Relaxed crystal structures

Gd2Te2O7 (Fd-3m), relaxed in r2SCAN:
{"group": "Fd-3m", "origin": 2, "cell": {"a": 10.763}, "sites": [["Gd", "16c", 0, 0, 0], ["Te", "16d", 0.5, 0.5, 0.5], ["O", "8a", 0.125, 0.125, 0.125], ["O", "48f", 0.4027, 0.125, 0.125]]}

GdAuO3 (Pbcm), relaxed in r2SCAN:
{"group": "Pbcm", "cell": {"a": 3.857, "b": 12.796, "c": 5.58}, "sites": [["Gd", "4d", 0.764, 0.0781, 0.25], ["Au", "4d", 0.4404, 0.1697, 0.75], ["O", "8e", 0.244, 0.0767, -0.0015], ["O", "4c", 0.6987, 0.25, 0]]}

GdAu3O6 (I41/a), relaxed in r2SCAN:
{"group": "I4_1/a", "origin": 2, "cell": {"a": 6.027, "c": 30.358}, "sites": [["Gd", "8e", 0, 0.25, 0.4528], ["Au", "8c", 0, 0, 0], ["Au", "16f", -0.0139, -0.0027, 0.3334], ["O", "16f", 0.2995, 0.0824, -0.0248], ["O", "16f", 0.277, 0.0778, 0.306], ["O", "16f", 0.2966, 0.1219, 0.6418]]}

GdAu3O6 (R-3), relaxed in r2SCAN:
{"group": "R-3", "cell": {"a": 10.653, "c": 4.001}, "sites": [["Gd", "3a", 0, 0, 0], ["Au", "9e", 0.5, 0, 0], ["O", "18f", 0.2093, 0.1722, 0.2902]]}

GdAu3O6 (C2/c), relaxed in r2SCAN:
{"group": "C2/c", "cell": {"a": 8.525, "b": 10.019, "c": 13.53, "beta": 107.83}, "sites": [["Gd", "8f", 0.1655, 0.6245, 0.0897], ["Au", "4a", 0, 0, 0], ["Au", "4c", 0.25, 0.25, 0], ["Au", "8f", 0.6761, -0.0032, 0.3326], ["Au", "8f", 0.0705, 0.248, 0.1628], ["O", "8f", 0.947, 0.0768, 0.1216], ["O", "8f", 0.6378, 0.071, 0.4647], ["O", "8f", 0.3203, 0.0734, 0.8043], ["O", "8f", 0.0169, 0.1847, 0.9474], ["O", "8f", 0.7094, 0.1677, 0.2662], ["O", "8f", 0.3454, 0.1759, 0.5952]]}

GdAuO3 (Pnma), relaxed in r2SCAN:
{"group": "Pbnm", "cell": {"a": 5.572, "b": 7.039, "c": 6.934}, "sites": [["Gd", "4c", 0.9794, 0.1021, 0.25], ["Au", "4b", 0.5, 0, 0], ["O", "4c", 0.1499, 0.4168, 0.25], ["O", "8d", 0.6897, 0.3677, 0.0496]]}

Gd2Au4O9 (P42/mnm), relaxed in r2SCAN:
{"group": "P4_2/mnm", "cell": {"a": 12.414, "c": 5.525}, "sites": [["Gd", "8i", 0.3487, 0.9925, 0], ["Au", "8i", 0.4142, 0.7454, 0], ["Au", "4f", 0.0897, 0.0897, 0], ["Au", "4f", 0.2542, 0.2542, 0], ["O", "16k", 0.1778, 0.0031, 0.2354], ["O", "16k", 0.3347, 0.1605, 0.2398], ["O", "4d", 0, 0.5, 0.25]]}

GdAu3O6 (I41/a), relaxed in HSE06:
{"group": "I4_1/a", "origin": 2, "cell": {"a": 6.045, "c": 30.335}, "sites": [["Gd", "8e", 0, 0.25, 0.4516], ["Au", "8c", 0, 0, 0], ["Au", "16f", -0.0159, -0.0031, 0.3333], ["O", "16f", 0.2944, 0.0774, -0.0257], ["O", "16f", 0.2702, 0.0748, 0.3051], ["O", "16f", 0.2928, 0.1238, 0.6413]]}
